Relaxed surfaces of CuZnGe2Hf2 (P42/mmc)

Miller indices refer to the conventional cell with roughly a = 3.8 Å, c = 13.6 Å. A slab's termination, or an adsorbate's site, needn't be the most stable one. Unless it was free, the lattice is the bulk crystal's, which may come from another functional.

A (112) slab (8 Cu, 16 Ge, 16 Hf and 8 Zn atoms), relaxed in r2SCAN:
48
Lattice="5.3591 0 0 0 14.6372 0 0 0 23.6489" pbc="T T F"
Ge 4.051 0.09 7.318
Ge 3.987 7.409 7.318
Hf 1.359 0.586 7.874
Hf 1.321 7.904 7.874
Zn 5.226 5.26 8.129
Zn 2.813 12.578 8.129
Ge 1.374 3.213 8.197
Cu 2.734 5.326 8.221
Ge 1.306 10.531 8.197
Cu 5.305 12.645 8.221
Hf 4.039 2.562 8.569
Hf 4 9.881 8.569
Ge 1.296 6.465 10.066
Ge 1.383 13.784 10.066
Hf 3.985 7.025 10.182
Hf 4.054 14.344 10.182
Zn 2.644 4.316 10.534
Zn 0.036 11.635 10.534
Cu 5.354 4.329 10.612
Cu 2.684 11.648 10.612
Hf 1.347 1.748 10.902
Hf 1.332 9.067 10.902
Ge 4.034 2.208 11.195
Ge 4.005 9.526 11.195
Ge 4.005 5.562 12.454
Ge 4.034 12.881 12.454
Hf 1.332 6.021 12.746
Hf 1.347 13.34 12.746
Cu 2.684 3.441 13.037
Cu 5.354 10.759 13.037
Zn 0.036 3.453 13.114
Zn 2.644 10.772 13.114
Hf 4.054 0.745 13.467
Hf 3.985 8.063 13.467
Ge 1.383 1.305 13.583
Ge 1.296 8.623 13.583
Hf 4 5.207 15.08
Hf 4.039 12.526 15.08
Cu 5.305 2.444 15.428
Cu 2.734 9.762 15.428
Zn 2.813 2.51 15.52
Ge 1.306 4.557 15.452
Zn 5.226 9.829 15.52
Ge 1.374 11.876 15.452
Hf 1.321 7.184 15.775
Hf 1.359 14.503 15.775
Ge 4.051 0.361 16.331
Ge 3.987 7.68 16.331

A (112) slab with H added as an adsorbate (16 Cu, 32 Ge, 1 H, 32 Hf and 16 Zn atoms), relaxed in r2SCAN with the first 48 atoms held:
97
Lattice="10.7182 0 0 0 14.6372 0 0 0 23.6489" pbc="T T F"
Ge 4.051 0.09 6.068
Ge 9.411 0.09 6.068
Ge 3.987 7.409 6.068
Ge 9.346 7.409 6.068
Hf 1.359 0.586 6.624
Hf 6.718 0.586 6.624
Hf 1.321 7.904 6.624
Hf 6.68 7.904 6.624
Ge 1.374 3.213 6.947
Ge 6.733 3.213 6.947
Zn 5.226 5.26 6.879
Zn 10.585 5.26 6.879
Ge 1.306 10.531 6.947
Ge 6.665 10.531 6.947
Zn 2.813 12.578 6.879
Zn 8.172 12.578 6.879
Cu 2.734 5.326 6.971
Cu 8.093 5.326 6.971
Cu 5.305 12.645 6.971
Cu 10.664 12.645 6.971
Hf 4.039 2.562 7.319
Hf 9.398 2.562 7.319
Hf 4 9.881 7.319
Hf 9.359 9.881 7.319
Ge 1.296 6.465 8.816
Ge 6.655 6.465 8.816
Ge 1.383 13.784 8.816
Ge 6.742 13.784 8.816
Hf 3.985 7.025 8.932
Hf 9.344 7.025 8.932
Hf 4.054 14.344 8.932
Hf 9.413 14.344 8.932
Zn 2.644 4.316 9.284
Zn 8.003 4.316 9.284
Zn 0.036 11.635 9.284
Zn 5.395 11.635 9.284
Cu 5.354 4.329 9.362
Cu 10.713 4.329 9.362
Cu 2.684 11.648 9.362
Cu 8.043 11.648 9.362
Hf 1.347 1.748 9.652
Hf 6.706 1.748 9.652
Hf 1.332 9.067 9.652
Hf 6.692 9.067 9.652
Ge 4.034 2.208 9.945
Ge 9.393 2.208 9.945
Ge 4.005 9.526 9.945
Ge 9.364 9.526 9.945
Ge 4.003 5.56 11.208
Ge 9.362 5.557 11.207
Ge 4.036 12.893 11.213
Ge 9.393 12.892 11.213
Hf 1.329 6.025 11.482
Hf 6.69 6.021 11.489
Hf 1.349 13.324 11.48
Hf 6.707 13.34 11.486
Cu 2.669 3.434 11.839
Cu 8.038 3.438 11.796
Cu 5.358 10.758 11.79
Cu 10.714 10.759 11.789
Zn 0.027 3.435 11.923
Zn 5.394 3.45 11.869
Zn 2.65 10.772 11.868
Zn 8.006 10.771 11.867
Hf 4.044 0.757 12.246
Hf 9.418 0.755 12.24
Hf 3.989 8.062 12.216
Hf 9.345 8.059 12.216
Ge 1.382 1.277 12.313
Ge 6.743 1.306 12.334
Ge 1.299 8.62 12.328
Ge 6.658 8.618 12.331
Hf 4.001 5.194 13.835
Hf 9.349 5.208 13.835
Hf 4.045 12.506 13.837
Hf 9.401 12.51 13.837
Ge 1.308 4.629 14.093
Cu 5.287 2.439 14.202
Ge 6.665 4.545 14.202
Cu 2.741 9.762 14.179
Cu 8.092 9.754 14.181
Ge 1.374 11.895 14.185
Ge 6.736 11.862 14.195
Cu -0.001 2.432 14.325
Zn 8.187 2.506 14.295
Zn 5.235 9.815 14.277
Zn 10.588 9.833 14.268
Zn 2.79 2.512 14.389
Hf 1.321 7.221 14.539
Hf 6.682 7.173 14.523
Hf 6.721 14.488 14.514
Hf 1.37 14.551 14.561
Ge 4.096 0.308 15.067
Ge 9.37 0.315 15.061
Ge 3.99 7.67 15.081
Ge 9.344 7.677 15.084
H 1.319 1.807 15.29

A (112) slab with H added as an adsorbate (16 Cu, 32 Ge, 1 H, 32 Hf and 16 Zn atoms), relaxed in r2SCAN with the first 48 atoms held:
97
Lattice="10.7182 0 0 0 14.6372 0 0 0 23.6489" pbc="T T F"
Ge 4.051 0.09 6.068
Ge 9.411 0.09 6.068
Ge 3.987 7.409 6.068
Ge 9.346 7.409 6.068
Hf 1.359 0.586 6.624
Hf 6.718 0.586 6.624
Hf 1.321 7.904 6.624
Hf 6.68 7.904 6.624
Ge 1.374 3.213 6.947
Ge 6.733 3.213 6.947
Zn 5.226 5.26 6.879
Zn 10.585 5.26 6.879
Ge 1.306 10.531 6.947
Ge 6.665 10.531 6.947
Zn 2.813 12.578 6.879
Zn 8.172 12.578 6.879
Cu 2.734 5.326 6.971
Cu 8.093 5.326 6.971
Cu 5.305 12.645 6.971
Cu 10.664 12.645 6.971
Hf 4.039 2.562 7.319
Hf 9.398 2.562 7.319
Hf 4 9.881 7.319
Hf 9.359 9.881 7.319
Ge 1.296 6.465 8.816
Ge 6.655 6.465 8.816
Ge 1.383 13.784 8.816
Ge 6.742 13.784 8.816
Hf 3.985 7.025 8.932
Hf 9.344 7.025 8.932
Hf 4.054 14.344 8.932
Hf 9.413 14.344 8.932
Zn 2.644 4.316 9.284
Zn 8.003 4.316 9.284
Zn 0.036 11.635 9.284
Zn 5.395 11.635 9.284
Cu 5.354 4.329 9.362
Cu 10.713 4.329 9.362
Cu 2.684 11.648 9.362
Cu 8.043 11.648 9.362
Hf 1.347 1.748 9.652
Hf 6.706 1.748 9.652
Hf 1.332 9.067 9.652
Hf 6.692 9.067 9.652
Ge 4.034 2.208 9.945
Ge 9.393 2.208 9.945
Ge 4.005 9.526 9.945
Ge 9.364 9.526 9.945
Ge 4.002 5.559 11.205
Ge 9.36 5.56 11.203
Ge 4.028 12.883 11.228
Ge 9.393 12.887 11.203
Hf 1.327 6.026 11.492
Hf 6.69 6.016 11.493
Hf 1.347 13.348 11.491
Hf 6.696 13.327 11.494
Cu 8.035 3.432 11.794
Cu 2.663 3.451 11.768
Cu 0 10.764 11.792
Cu 5.344 10.755 11.789
Zn 8.027 10.762 11.849
Zn 5.389 3.444 11.876
Zn 0.025 3.456 11.862
Zn 2.646 10.778 11.875
Hf 9.407 0.745 12.219
Hf 4.044 0.751 12.232
Hf 3.995 8.057 12.213
Hf 9.359 8.055 12.214
Ge 1.378 1.311 12.33
Ge 1.31 8.626 12.332
Ge 6.663 8.619 12.333
Ge 6.734 1.285 12.352
Hf 4.002 5.212 13.831
Hf 9.357 5.207 13.827
Hf 9.428 12.524 13.824
Hf 4.098 12.558 13.891
Ge 6.823 11.786 14.047
Cu 5.318 2.445 14.209
Cu 10.635 2.453 14.172
Zn 2.776 2.559 14.231
Ge 1.294 4.574 14.196
Ge 6.662 4.559 14.207
Cu 8.144 9.715 14.179
Cu 2.746 9.771 14.184
Ge 1.416 11.899 14.189
Zn 8.148 2.504 14.284
Zn 5.23 9.829 14.284
Zn 10.627 9.838 14.279
Hf 1.334 7.194 14.529
Hf 6.689 7.184 14.526
Hf 1.357 14.525 14.543
Hf 6.647 14.459 14.557
Ge 9.388 0.352 15.073
Ge 3.987 0.517 15.134
Ge 3.998 7.686 15.086
Ge 9.363 7.671 15.079
H 5.348 13.189 15.263
